Relaxed structures from a DFT study of one Mo atom on free-standing monolayer 1H-WSe2 with O in place of one Se of the upper face

They can include metastable forms and reference structures, such as a clean host or a free molecule. Learned potentials proposed many of the starting structures, and made any amorphous part.

A slab (MoOSe53W27, net moment 2 μB), relaxed in r2SCAN+rVV10:
82
Lattice="14.8463 8.5715 0 -14.8463 8.5715 0 0 0 17" pbc="T T F"
Se 11.522 8.616 5.798
Se -14.779 8.593 7.578
Se -11.486 8.589 7.728
Se -1.619 14.293 7.743
Se -1.616 2.843 7.781
Se -4.966 2.874 7.775
Se 1.684 2.864 7.786
Se 4.975 2.876 7.788
Se -9.863 5.713 7.77
Se -6.579 5.73 7.793
Se -3.278 5.703 7.813
Se 0.026 5.729 7.784
Se 3.319 5.717 7.8
Se 6.615 5.729 7.823
Se 9.91 5.724 7.78
Se -8.217 8.587 7.792
Se -4.921 8.583 7.799
Se -1.635 8.579 7.798
Se 1.666 8.58 7.805
Se 4.951 8.579 7.81
Se 8.229 8.586 7.795
Se -6.576 11.437 7.798
Se -3.275 11.445 7.816
Se 0.019 11.43 7.784
Se 3.316 11.435 7.791
Se 6.609 11.431 7.827
Se 1.67 14.283 7.752
W 11.665 8.734 8.084
W -11.517 6.692 9.408
W -13.186 9.443 9.364
W -9.885 9.537 9.445
W 1.661 12.394 9.444
W 0.036 15.349 9.352
Mo -1.283 1.028 9.499
W -6.578 3.847 9.479
W -3.285 3.76 9.453
W 0.011 3.833 9.455
W 3.323 3.805 9.46
W -8.235 6.679 9.453
W -4.938 6.68 9.464
W -1.612 6.673 9.462
W 1.669 6.668 9.466
W 4.945 6.677 9.478
W 8.281 6.691 9.473
W -6.573 9.534 9.465
W -3.275 9.533 9.47
W 0.013 9.535 9.464
W 3.307 9.541 9.473
W 6.587 9.511 9.494
W 9.734 9.629 9.501
W -8.228 12.375 9.467
W -4.944 12.398 9.473
W -1.593 12.414 9.457
W 4.951 12.401 9.463
W -3.266 15.116 9.454
O -14.679 8.517 10.436
Se 11.638 8.615 10.934
Se 1.647 2.771 11.077
Se -9.902 5.743 11.111
Se -6.592 5.75 11.137
Se -3.274 5.698 11.1
Se 0.028 5.72 11.134
Se 3.305 5.699 11.139
Se 6.614 5.717 11.12
Se -11.566 8.571 11.092
Se -8.242 8.584 11.118
Se -4.925 8.581 11.135
Se -1.63 8.576 11.134
Se 1.658 8.579 11.131
Se -9.885 11.425 11.129
Se -6.582 11.43 11.139
Se 0.029 11.449 11.127
Se 6.599 11.45 11.131
Se -3.26 11.46 11.119
Se 3.299 11.461 11.13
Se -1.53 14.367 11.116
Se 1.641 14.366 11.054
Se -4.937 2.912 11.184
Se -1.596 2.878 11.173
Se 9.907 5.722 11.163
Se 4.931 8.575 11.154
Se 8.215 8.55 11.202

A slab (MoOSe53W27, net moment 2 μB), relaxed in r2SCAN+rVV10:
82
Lattice="14.8463 8.5715 0 -14.8463 8.5715 0 0 0 17" pbc="T T F"
Se -1.648 3.289 6.61
Se 11.407 8.38 6.714
Se -3.338 5.964 6.789
Se -6.591 5.725 6.863
Se 0.035 5.807 6.913
Se -11.483 8.5 6.88
Se 8.15 8.473 6.869
Se -8.235 8.583 6.936
Se 1.665 8.562 6.95
Se -4.963 8.681 6.911
Se -1.633 8.662 6.918
Se 0.023 11.441 6.941
Se 3.317 11.388 6.917
Se 6.606 11.362 6.885
Se 9.923 11.369 6.88
Se 4.986 14.235 6.908
Se 1.68 14.277 6.933
Se 4.899 2.833 7.009
Se 3.279 5.62 7.001
Se 6.559 5.664 6.993
Se 4.925 8.499 6.961
Se -6.625 11.462 6.97
Se -3.287 11.485 6.958
Se -4.976 14.246 6.958
Se -1.57 14.298 6.97
Se 1.602 2.71 7.073
Se -0.201 0.168 7.24
W -2.51 1.592 8.138
W -3.302 4.113 8.44
W -4.97 6.753 8.538
W 9.795 9.329 8.528
W 8.252 12.369 8.511
W -0.097 3.915 8.587
W -8.213 6.644 8.562
W 8.225 6.649 8.631
W 1.652 6.664 8.629
W -1.668 6.752 8.558
W -9.893 9.463 8.631
W 0.023 9.546 8.608
W 3.308 9.504 8.611
W 6.601 9.472 8.593
W -6.6 9.556 8.609
W -3.293 9.576 8.599
W 4.985 12.324 8.568
W -4.955 12.392 8.641
W -1.608 12.396 8.625
W 1.697 12.359 8.598
W -3.279 15.177 8.588
W 3.37 15.192 8.6
W 3.235 3.724 8.677
W 4.918 6.613 8.656
W -12.995 9.221 8.698
W -8.277 12.349 8.665
W 0.126 15.195 8.666
Mo -0.594 1.136 9.592
O 0.538 16.724 9.968
Se -4.9 2.834 10.064
Se -6.565 5.685 10.202
Se -3.349 5.866 10.235
Se 11.679 8.596 10.199
Se 6.656 11.405 10.222
Se 5.024 14.215 10.238
Se 1.451 2.654 10.316
Se -1.805 3.187 10.286
Se 3.252 5.654 10.322
Se 6.585 5.688 10.318
Se 9.917 5.73 10.298
Se -0.036 5.785 10.268
Se -8.203 8.526 10.263
Se 8.227 8.542 10.314
Se -4.95 8.613 10.253
Se -1.645 8.617 10.259
Se 1.658 8.577 10.285
Se 4.947 8.55 10.282
Se -9.934 11.362 10.32
Se -6.6 11.425 10.312
Se 0.04 11.435 10.28
Se 3.347 11.405 10.262
Se -3.273 11.454 10.291
Se 1.751 14.207 10.304
Se -1.59 14.316 10.284
Se -11.39 8.425 10.39

A slab (MoOSe53W27), relaxed in r2SCAN+rVV10:
82
Lattice="14.8463 8.5715 0 -14.8463 8.5715 0 0 0 17" pbc="T T F"
Se -14.723 8.509 6.645
Se 1.903 14.148 6.701
Se -3.268 5.953 6.807
Se 8.071 8.447 6.838
Se 11.327 8.418 6.847
Se -5.134 14.169 6.837
Se 1.675 2.817 6.884
Se -1.609 3.023 6.859
Se 6.5 5.645 6.933
Se -9.752 5.662 6.873
Se -6.509 5.692 6.914
Se 3.262 5.685 6.934
Se 0.011 5.795 6.902
Se -11.471 8.542 6.856
Se -8.211 8.542 6.898
Se 4.908 8.527 6.932
Se -4.935 8.639 6.923
Se 1.654 8.595 6.91
Se -1.617 8.679 6.913
Se -9.911 11.392 6.916
Se -6.637 11.39 6.928
Se 3.377 11.378 6.903
Se 6.672 11.38 6.918
Se -3.286 11.486 6.917
Se 0.029 11.479 6.891
Se -1.603 14.4 6.92
Se -4.814 2.808 6.986
Mo 13.286 8.015 8.439
W 0.477 15.167 8.403
W -2.898 1.712 8.531
W 0.075 3.87 8.547
W -13.189 9.435 8.475
W 1.729 12.394 8.537
W 3.412 15.164 8.501
W -6.534 3.788 8.579
W 3.276 3.752 8.582
W -3.172 4.24 8.566
W 11.215 6.488 8.568
W -8.164 6.645 8.567
W 4.893 6.626 8.607
W 8.143 6.587 8.601
W -4.897 6.736 8.584
W 1.635 6.704 8.588
W -1.644 6.786 8.579
W 9.591 9.279 8.583
W -9.869 9.475 8.562
W -6.609 9.511 8.591
W 3.296 9.509 8.59
W 6.566 9.467 8.598
W -3.278 9.598 8.587
W 0.038 9.599 8.578
W -8.29 12.329 8.6
W 5.026 12.349 8.564
W -4.992 12.36 8.593
W -1.606 12.44 8.555
O 0.23 16.938 9.47
Se -1.544 14.486 10.094
Se 1.608 2.72 10.197
Se -4.803 2.811 10.152
Se -1.595 2.968 10.221
Se -9.811 5.688 10.216
Se -6.525 5.693 10.241
Se 0.003 5.759 10.242
Se 11.432 8.447 10.249
Se -11.558 8.511 10.181
Se 3.35 11.427 10.229
Se 6.659 11.406 10.244
Se -3.256 11.504 10.242
Se 0.041 11.52 10.224
Se 6.504 5.641 10.279
Se 3.241 5.665 10.257
Se -3.261 5.933 10.349
Se -8.242 8.531 10.252
Se 4.901 8.541 10.268
Se -4.932 8.634 10.256
Se 1.644 8.601 10.263
Se -1.61 8.678 10.252
Se -9.935 11.36 10.251
Se -6.632 11.386 10.266
Se -5.099 14.185 10.344
Se 1.819 14.264 10.262
Se 8.092 8.458 10.355

A slab (MoOSe53W27), relaxed in r2SCAN+rVV10:
82
Lattice="14.8463 8.5715 0 -14.8463 8.5715 0 0 0 17" pbc="T T F"
Se -14.466 8.351 6.455
Se 1.665 2.852 6.935
Se -11.354 8.518 6.858
Se 1.792 14.144 6.858
Se -1.639 14.274 6.935
Se -9.779 5.645 6.971
Se 3.281 5.688 7.02
Se 6.556 5.664 7.033
Se 9.857 5.705 7.04
Se -0.013 5.752 7.04
Se -3.29 5.902 6.975
Se -8.164 8.547 6.994
Se 4.913 8.526 7.047
Se 8.089 8.468 6.974
Se -4.928 8.624 7.048
Se -1.629 8.632 7.034
Se 1.649 8.563 7.016
Se -9.877 11.406 6.982
Se -6.592 11.431 7.016
Se 0.029 11.42 6.982
Se 3.362 11.367 6.994
Se -3.287 11.456 7.02
Se -1.634 2.91 7.053
Se -6.524 5.682 7.066
Se 11.508 8.53 7.053
Se 6.663 11.379 7.066
Se -4.868 2.809 7.22
Mo -1.043 0.601 8.254
W -13.1 9.369 8.427
W 0.182 15.23 8.427
W 3.292 3.74 8.643
W -11.472 6.622 8.555
W -9.844 9.486 8.628
W -1.594 12.42 8.643
W 1.708 12.352 8.627
W 0.042 3.819 8.672
W 4.913 6.612 8.705
W 8.163 6.628 8.726
W -8.195 6.657 8.677
W -4.92 6.744 8.739
W 1.647 6.67 8.691
W -1.659 6.758 8.727
W -6.589 9.548 8.695
W 3.282 9.502 8.694
W 6.545 9.459 8.738
W -3.271 9.581 8.706
W 0.03 9.558 8.685
W -8.264 12.336 8.685
W 4.983 12.339 8.677
W -4.954 12.38 8.691
W -3.288 15.195 8.672
W -6.602 3.811 8.772
W -3.248 4.271 8.808
W 9.522 9.247 8.807
W -3.099 1.788 8.863
O -14.556 8.403 9.48
Se 1.632 2.658 10.23
Se -11.552 8.513 10.225
Se 1.697 14.317 10.225
Se -1.487 14.4 10.23
Se 3.261 5.628 10.344
Se -9.888 5.708 10.299
Se -8.241 8.562 10.342
Se -9.924 11.362 10.323
Se 3.31 11.426 10.342
Se -3.245 11.503 10.344
Se 0.044 11.483 10.323
Se -4.946 2.855 10.433
Se 6.535 5.628 10.379
Se -6.589 5.742 10.395
Se 0.019 5.723 10.351
Se 4.868 8.517 10.381
Se 1.641 8.57 10.366
Se -4.943 8.667 10.382
Se -1.608 8.668 10.379
Se -6.603 11.435 10.366
Se 6.578 11.405 10.395
Se -4.948 14.263 10.35
Se -1.625 3.026 10.454
Se -3.293 5.983 10.545
Se 8.017 8.43 10.544
Se 11.411 8.464 10.454

A slab (MoOSe53W27, net moment 2 μB), relaxed in r2SCAN+rVV10:
82
Lattice="14.8463 8.5715 0 -14.8463 8.5715 0 0 0 17" pbc="T T F"
Se -14.721 8.515 6.643
Se 1.907 14.153 6.701
Se -3.266 5.959 6.808
Se 11.328 8.422 6.846
Se 8.074 8.452 6.839
Se -5.132 14.174 6.838
Se 1.678 2.823 6.883
Se -1.606 3.029 6.858
Se -9.749 5.668 6.873
Se -6.506 5.698 6.915
Se 3.265 5.692 6.934
Se 6.503 5.651 6.935
Se 0.014 5.801 6.902
Se -11.468 8.548 6.856
Se -8.208 8.548 6.899
Se 4.91 8.533 6.934
Se -4.933 8.645 6.924
Se 1.657 8.601 6.911
Se -1.615 8.685 6.915
Se -9.908 11.398 6.917
Se -6.635 11.396 6.93
Se 3.38 11.383 6.904
Se 6.675 11.386 6.919
Se -3.284 11.492 6.919
Se 0.031 11.484 6.892
Se -1.6 14.404 6.92
Se -4.811 2.814 6.986
Mo 13.288 8.019 8.437
W 0.479 15.172 8.403
W -2.896 1.716 8.53
W 0.078 3.876 8.546
W -13.186 9.441 8.475
W 1.732 12.4 8.537
W 3.414 15.17 8.501
W -6.532 3.794 8.579
W 3.278 3.758 8.582
W -3.169 4.246 8.565
W 11.217 6.494 8.569
W 4.895 6.632 8.608
W 8.146 6.594 8.603
W -8.161 6.651 8.568
W -4.894 6.742 8.585
W 1.637 6.71 8.589
W -1.641 6.792 8.58
W 9.593 9.285 8.584
W -9.867 9.481 8.563
W -6.607 9.517 8.593
W 3.299 9.515 8.591
W 6.569 9.474 8.599
W -3.275 9.604 8.589
W 0.041 9.604 8.579
W -8.288 12.335 8.602
W -4.99 12.366 8.595
W -1.604 12.445 8.556
W 5.029 12.355 8.565
O 0.231 16.943 9.469
Se -1.542 14.492 10.094
Se 1.61 2.726 10.196
Se -4.799 2.817 10.152
Se -1.592 2.973 10.221
Se -9.809 5.695 10.217
Se -6.522 5.699 10.242
Se 0.005 5.764 10.242
Se -11.557 8.517 10.181
Se 11.436 8.452 10.249
Se 3.353 11.433 10.231
Se 6.662 11.412 10.245
Se -3.253 11.51 10.243
Se 0.044 11.526 10.225
Se 6.507 5.647 10.28
Se 3.244 5.671 10.258
Se -3.259 5.938 10.349
Se -8.24 8.537 10.254
Se 4.904 8.548 10.269
Se -4.93 8.64 10.257
Se 1.646 8.607 10.264
Se -1.607 8.683 10.253
Se -9.933 11.366 10.252
Se -6.629 11.392 10.268
Se -5.096 14.191 10.346
Se 1.821 14.27 10.262
Se 8.095 8.464 10.357

A slab (MoOSe53W27, net moment 2 μB), relaxed in r2SCAN+rVV10:
82
Lattice="14.8463 8.5715 0 -14.8463 8.5715 0 0 0 17" pbc="T T F"
Se -14.146 8.438 6.465
Se 10.842 8.464 6.601
Se -1.632 14.443 6.806
Se 9.686 5.622 6.91
Se 1.815 14.191 6.899
Se 1.7 2.887 7.032
Mo 13.194 8.498 7.038
Se -11.305 8.585 7.009
Se -1.651 8.551 7.049
Se 0.004 11.443 6.992
Se -3.308 11.452 6.99
Se 9.82 11.472 7.034
Se 4.962 2.872 7.094
Se -0.013 5.64 7.094
Se -9.818 5.695 7.056
Se -6.591 5.729 7.082
Se -3.298 5.673 7.077
Se 3.274 5.715 7.101
Se 6.501 5.706 7.083
Se -8.185 8.572 7.087
Se -4.936 8.573 7.062
Se 1.626 8.558 7.076
Se 4.872 8.565 7.113
Se 8.005 8.58 7.06
Se -6.637 11.404 7.066
Se 3.311 11.401 7.074
Se 6.559 11.428 7.102
Se -1.689 2.559 7.213
W 11.323 6.705 8.416
W 0.248 15.365 8.406
W -13.044 9.49 8.575
W 9.712 9.566 8.646
W -1.643 12.49 8.587
W -6.627 3.827 8.749
W -3.367 3.755 8.734
W -1.653 6.64 8.732
W -11.495 6.664 8.66
W -4.935 6.674 8.738
W 8.18 6.655 8.697
W -3.286 9.558 8.693
W -0.022 9.553 8.701
W -4.965 12.402 8.666
W 1.641 12.413 8.674
W 0.014 3.715 8.759
W 3.298 3.802 8.758
W 6.59 3.816 8.757
W -8.222 6.677 8.757
W 1.619 6.657 8.753
W 4.896 6.667 8.783
W -9.817 9.534 8.761
W -6.566 9.526 8.751
W 3.245 9.524 8.766
W 6.497 9.529 8.789
W 4.931 12.394 8.752
W -1.276 0.89 9.095
O -14.524 8.511 9.616
Se -1.609 14.551 10.043
Se 11.501 8.565 10.197
Se 9.923 5.757 10.3
Se -3.242 11.535 10.297
Se -0.066 11.531 10.307
Se 1.611 14.377 10.291
Se 1.663 2.738 10.38
Se 4.959 2.865 10.433
Se -9.909 5.737 10.398
Se -6.579 5.729 10.421
Se -3.304 5.688 10.392
Se -0.014 5.663 10.399
Se 3.25 5.699 10.438
Se 6.584 5.721 10.421
Se -11.524 8.556 10.354
Se -8.198 8.576 10.438
Se -4.895 8.598 10.397
Se -1.658 8.591 10.368
Se 1.577 8.587 10.409
Se 8.194 8.559 10.394
Se 9.842 11.394 10.394
Se -6.557 11.455 10.392
Se 3.237 11.468 10.397
Se 6.562 11.456 10.435
Se -1.679 2.934 10.535
Se 4.871 8.573 10.461

A slab (MoOSe53W27, net moment 2 μB), relaxed in r2SCAN+rVV10:
82
Lattice="14.8463 8.5715 0 -14.8463 8.5715 0 0 0 17" pbc="T T F"
Se -14.776 8.538 5.624
Se -1.704 2.823 5.851
Se -3.294 5.812 5.862
Se -11.537 8.592 5.913
Se 11.543 8.577 5.906
Se 9.865 11.41 5.93
Se -1.653 14.271 5.901
Se 1.663 14.252 5.894
Se 4.959 14.27 5.95
Se 1.588 2.864 5.957
Se 4.922 2.875 5.996
Se -6.61 5.71 5.959
Se -0.016 5.655 5.982
Se 3.284 5.696 6.014
Se 6.592 5.723 6.022
Se 9.903 5.728 5.988
Se 1.651 8.542 5.998
Se -8.259 8.587 5.973
Se -4.964 8.612 5.964
Se -1.642 8.59 5.965
Se 4.954 8.559 6.024
Se 8.26 8.574 6.013
Se -3.308 11.446 5.97
Se 0.004 11.415 5.96
Se 3.308 11.403 5.983
Se 6.609 11.424 6.002
Se -6.616 11.454 5.998
W 13.346 9.411 7.44
W -3.329 3.883 7.494
W -13.304 9.449 7.5
W 0.011 15.321 7.468
W -0.161 3.697 7.624
W -6.563 3.821 7.637
W -11.562 6.675 7.573
W -8.258 6.671 7.627
W -4.951 6.683 7.596
W -1.661 6.663 7.605
W 11.607 6.706 7.595
W -9.93 9.526 7.631
W -6.613 9.538 7.646
W -3.298 9.542 7.631
W 0 9.524 7.642
W 9.952 9.531 7.645
W -1.636 12.402 7.615
W 1.645 12.39 7.615
W 4.946 12.385 7.646
W 3.239 3.773 7.654
W 6.578 3.812 7.674
W 1.618 6.629 7.659
W 4.933 6.653 7.688
W 8.266 6.677 7.675
W 3.291 9.515 7.67
W 6.616 9.527 7.68
W -4.942 12.397 7.653
O 0.005 17.101 8.491
Se -3.298 5.716 9.247
Se -11.662 8.573 9.235
Se -1.561 14.368 9.232
Se 1.596 14.365 9.219
Se 1.483 2.723 9.253
Se -4.848 2.847 9.342
Se 4.896 2.836 9.32
Se -0.075 5.611 9.283
Se -9.932 5.741 9.281
Se -6.588 5.738 9.285
Se 3.251 5.669 9.334
Se 6.603 5.714 9.343
Se 1.624 8.546 9.322
Se -8.279 8.573 9.299
Se -4.948 8.573 9.289
Se -1.655 8.561 9.29
Se 4.945 8.573 9.341
Se 8.294 8.586 9.33
Se 11.696 8.639 9.329
Se -6.599 11.435 9.323
Se 0.002 11.448 9.29
Se 3.28 11.449 9.309
Se -3.275 11.451 9.301
Se 6.619 11.455 9.316
Se -4.881 14.32 9.3
Mo -2.239 2.466 9.382
Se -1.278 2.968 11.376

A slab (MoOSe53W27, net moment 2 μB), relaxed in r2SCAN+rVV10:
82
Lattice="14.8463 8.5715 0 -14.8463 8.5715 0 0 0 17" pbc="T T F"
Se -14.746 8.537 6.639
Se 1.891 14.172 6.701
Se 9.7 5.625 6.837
Se -3.283 5.975 6.814
Se 8.048 8.47 6.841
Se 11.3 8.452 6.845
Se 1.664 2.847 6.883
Se 4.924 2.844 6.918
Se -1.623 3.045 6.878
Se -9.769 5.689 6.879
Se -6.526 5.719 6.92
Se 3.248 5.712 6.937
Se 6.485 5.669 6.935
Se -0.004 5.819 6.903
Se -11.491 8.57 6.862
Se -8.227 8.568 6.904
Se 1.638 8.621 6.913
Se 4.891 8.554 6.938
Se -4.951 8.662 6.928
Se -1.632 8.704 6.917
Se -6.651 11.415 6.93
Se 3.362 11.403 6.907
Se 6.654 11.408 6.925
Se -3.3 11.511 6.919
Se 0.013 11.506 6.895
Se -1.614 14.428 6.917
Se -4.836 2.832 6.991
W 13.275 8.078 8.436
W 0.462 15.187 8.403
Mo -2.951 1.743 8.539
W 0.075 3.896 8.549
W -11.453 6.619 8.506
W -13.213 9.467 8.477
W 1.716 12.422 8.54
W -6.554 3.818 8.586
W 3.266 3.776 8.583
W 6.543 3.781 8.603
W -3.185 4.26 8.57
W 11.208 6.518 8.564
W 8.128 6.612 8.603
W -8.18 6.671 8.574
W 1.62 6.729 8.59
W 4.88 6.651 8.61
W -4.913 6.758 8.59
W -1.659 6.811 8.582
W 9.562 9.299 8.587
W -9.887 9.501 8.567
W -6.624 9.537 8.596
W 3.279 9.535 8.595
W 6.549 9.494 8.603
W -3.292 9.624 8.59
W 0.023 9.624 8.581
W -5.006 12.386 8.594
W 5.009 12.375 8.571
W -1.623 12.473 8.555
O 0.173 16.98 9.477
Se -1.549 14.519 10.091
Se -4.821 2.831 10.159
Se 1.6 2.753 10.202
Se -1.603 2.992 10.209
Se -9.829 5.716 10.223
Se -6.541 5.721 10.249
Se -0.011 5.783 10.245
Se -11.583 8.541 10.183
Se 11.412 8.473 10.25
Se -3.269 11.532 10.242
Se 0.024 11.548 10.224
Se 3.332 11.453 10.235
Se 9.741 5.641 10.343
Se 3.228 5.69 10.259
Se 6.491 5.664 10.282
Se -8.258 8.559 10.258
Se 1.627 8.626 10.267
Se 4.884 8.566 10.273
Se -4.946 8.659 10.259
Se -1.625 8.704 10.255
Se -9.947 11.385 10.255
Se -6.643 11.413 10.269
Se 6.641 11.432 10.251
Se 1.801 14.291 10.267
Se -3.274 5.954 10.352
Se 8.072 8.477 10.361

A slab (MoOSe53W27, net moment 2 μB), relaxed in r2SCAN+rVV10:
82
Lattice="14.8463 8.5715 0 -14.8463 8.5715 0 0 0 17" pbc="T T F"
Se -1.646 3.164 6.446
Se -14.747 8.534 6.592
Se 1.696 2.832 6.697
Se 0.01 5.78 6.746
Se 11.294 8.478 6.66
Se -11.481 8.57 6.73
Se 9.848 11.409 6.744
Se 1.686 14.264 6.737
Se 4.965 2.874 6.765
Se -9.861 5.717 6.751
Se -6.576 5.742 6.759
Se 3.275 5.729 6.772
Se 6.57 5.721 6.793
Se -3.32 5.769 6.753
Se -8.205 8.591 6.762
Se -4.919 8.626 6.806
Se -1.658 8.634 6.813
Se 1.609 8.617 6.797
Se 4.891 8.573 6.778
Se 8.16 8.562 6.807
Se 3.276 11.441 6.798
Se 6.576 11.44 6.758
Se -6.584 11.453 6.817
Se 9.873 5.718 6.857
Se -3.261 11.517 6.866
Se -0.041 11.508 6.853
Se -1.652 14.466 6.994
Mo -1.767 1.076 7.81
W -3.296 3.783 8.331
W 0.014 3.781 8.312
W -6.61 3.83 8.416
W 3.281 3.8 8.414
W -11.508 6.659 8.414
W -8.224 6.683 8.425
W -4.944 6.694 8.444
W -1.655 6.682 8.428
W 1.634 6.688 8.443
W -13.162 9.476 8.364
W -9.864 9.53 8.419
W 6.521 9.544 8.439
W 4.953 12.4 8.435
W 6.58 3.822 8.461
W 4.909 6.667 8.451
W 8.185 6.657 8.49
W -6.59 9.536 8.464
W 3.268 9.534 8.46
W 9.82 9.513 8.467
W -3.291 9.574 8.498
W -0.013 9.568 8.491
W -4.961 12.396 8.514
W 1.659 12.421 8.482
W -1.637 12.483 8.544
W 0.274 15.333 8.513
W 11.366 6.782 8.63
O -14.335 8.405 9.692
W 13.381 8.503 9.781
Se -1.609 2.596 9.867
Se 1.604 2.79 10.028
Se -0.018 5.646 10.049
Se -4.94 2.889 10.058
Se 4.918 2.853 10.096
Se -9.861 5.734 10.093
Se -6.588 5.724 10.097
Se -3.285 5.656 10.057
Se 3.258 5.692 10.103
Se 6.529 5.711 10.142
Se -11.514 8.583 10.063
Se -8.243 8.573 10.107
Se -4.942 8.581 10.135
Se -1.651 8.565 10.138
Se 1.628 8.576 10.134
Se 4.899 8.573 10.12
Se 8.113 8.599 10.113
Se -6.634 11.423 10.145
Se 3.317 11.441 10.12
Se 6.594 11.455 10.099
Se 9.777 5.675 10.212
Se -3.287 11.48 10.186
Se 0.014 11.48 10.17
Se 1.78 14.293 10.186
Se -1.58 14.496 10.223
Se 11.039 8.481 10.554

A slab (MoOSe53W27, net moment 2 μB), relaxed in r2SCAN+rVV10:
82
Lattice="14.8463 8.5715 0 -14.8463 8.5715 0 0 0 17" pbc="T T F"
Se 14.743 8.527 6.369
Se 11.465 8.568 6.545
Se -1.677 2.881 6.565
Se 1.675 2.871 6.617
Se -3.304 5.722 6.646
Se 9.857 5.695 6.622
Se 8.194 8.564 6.644
Se 9.858 11.438 6.626
Se -1.651 14.251 6.598
Se -6.621 5.72 6.682
Se 0.005 5.72 6.652
Se 3.295 5.671 6.718
Se 6.561 5.697 6.687
Se -8.263 8.567 6.729
Se -4.936 8.566 6.662
Se -1.631 8.574 6.671
Se 1.653 8.565 6.703
Se 4.914 8.56 6.703
Se -9.9 11.383 6.739
Se -6.615 11.426 6.672
Se -3.292 11.423 6.659
Se 0.026 11.438 6.691
Se 3.277 11.441 6.717
Se 6.563 11.432 6.686
Se 1.694 14.333 6.742
Se -9.937 5.742 6.767
Se -11.555 8.587 6.806
W 13.171 9.482 8.141
W 1.383 0.891 8.153
W 11.532 6.671 8.242
W -0.078 15.34 8.22
W -3.308 3.788 8.277
W -0.009 3.781 8.275
W -4.942 6.656 8.329
W -1.647 6.652 8.323
W 8.236 6.663 8.316
W -6.558 9.526 8.339
W -3.284 9.522 8.329
W 6.582 9.516 8.344
W 9.877 9.518 8.274
W -4.948 12.384 8.315
W -1.647 12.397 8.322
W 8.241 12.374 8.331
W 3.287 3.753 8.383
W 1.634 6.644 8.356
W -8.232 6.655 8.392
W 4.932 6.652 8.371
W 0 9.527 8.355
W 3.283 9.527 8.378
W -8.247 12.376 8.367
W 1.636 12.412 8.376
W 4.937 12.367 8.379
W -11.524 6.721 8.492
W -9.858 9.52 8.458
O 14.645 8.578 9.239
Se -1.65 2.759 9.893
Se 11.584 8.576 9.89
Se -1.661 14.363 9.935
Se 1.564 2.696 9.974
Se -6.562 5.689 10.019
Se -3.289 5.671 9.974
Se -0.02 5.653 9.986
Se 3.271 5.679 10.031
Se 6.611 5.721 10.018
Se 9.917 5.733 9.956
Se -8.121 8.57 10.042
Se -4.911 8.561 9.999
Se -1.65 8.555 10.001
Se 1.632 8.554 10.028
Se 4.942 8.566 10.03
Se 8.263 8.567 9.978
Se -6.568 11.436 10.007
Se -3.293 11.443 9.986
Se 3.271 11.443 10.048
Se 6.611 11.411 10.018
Se 9.909 11.403 9.96
Se -0.02 11.452 10.018
Se 4.958 2.876 10.069
Se 4.989 14.232 10.072
Se 1.527 14.447 10.073
Se -11.037 8.42 10.496
Mo -13.422 8.563 10.631

A slab (MoOSe53W27, net moment 2 μB), relaxed in r2SCAN+rVV10:
82
Lattice="14.8463 8.5715 0 -14.8463 8.5715 0 0 0 17" pbc="T T F"
Se 0.005 16.608 5.684
Mo -0.003 0.744 7.568
Se -1.609 2.808 7.861
Se 1.606 2.807 7.859
Se -9.906 5.726 7.941
Se -6.604 5.715 7.947
Se -3.301 5.688 7.94
Se -0.001 5.714 7.918
Se 3.298 5.688 7.94
Se 6.601 5.715 7.947
Se 9.904 5.726 7.941
Se -4.951 8.578 7.943
Se -1.653 8.581 7.929
Se 1.651 8.581 7.929
Se 4.948 8.578 7.943
Se -9.895 11.413 7.947
Se -6.6 11.431 7.949
Se 6.597 11.431 7.949
Se 9.893 11.414 7.947
Se -3.286 11.462 7.934
Se -0.001 11.459 7.92
Se 3.283 11.462 7.934
Se -1.606 14.376 7.912
Se 1.604 14.376 7.912
Se -11.581 8.579 7.954
Se -8.269 8.576 7.958
Se 8.267 8.576 7.958
Se 11.58 8.579 7.954
W -0.001 15.523 9.498
W -6.593 3.809 9.614
W -3.282 3.759 9.602
W -0.001 3.785 9.577
W 3.279 3.758 9.601
W 6.591 3.809 9.613
W -11.568 6.686 9.599
W -8.257 6.667 9.615
W -4.945 6.663 9.603
W -1.646 6.659 9.587
W 1.644 6.659 9.587
W 4.942 6.663 9.603
W 8.254 6.667 9.615
W 11.566 6.686 9.598
W -13.288 9.454 9.625
W -9.927 9.528 9.628
W -6.603 9.525 9.612
W -3.293 9.544 9.597
W -0.001 9.542 9.589
W 3.291 9.544 9.597
W 6.601 9.525 9.612
W 9.925 9.528 9.628
W 13.285 9.454 9.627
W -4.942 12.395 9.604
W -1.625 12.436 9.586
W 1.622 12.436 9.587
W 4.94 12.395 9.604
O -0.001 0.049 10.695
Se -0.001 5.696 11.244
Se -1.559 14.403 11.215
Se 1.557 14.403 11.215
Se -1.606 2.811 11.271
Se 1.604 2.81 11.27
Se -4.931 2.859 11.282
Se 4.928 2.859 11.281
Se -6.595 5.718 11.276
Se -3.288 5.685 11.253
Se 3.285 5.685 11.252
Se 6.592 5.718 11.275
Se -11.585 8.539 11.316
Se 11.583 8.539 11.316
Se -8.259 8.574 11.28
Se -4.937 8.577 11.266
Se -1.645 8.575 11.252
Se 1.643 8.575 11.252
Se 4.934 8.577 11.266
Se 8.257 8.573 11.28
Se -6.593 11.435 11.273
Se 6.591 11.435 11.273
Se -3.271 11.466 11.257
Se -0.001 11.463 11.251
Se 3.268 11.466 11.257
Se -4.927 14.293 11.27
Se 4.925 14.293 11.27
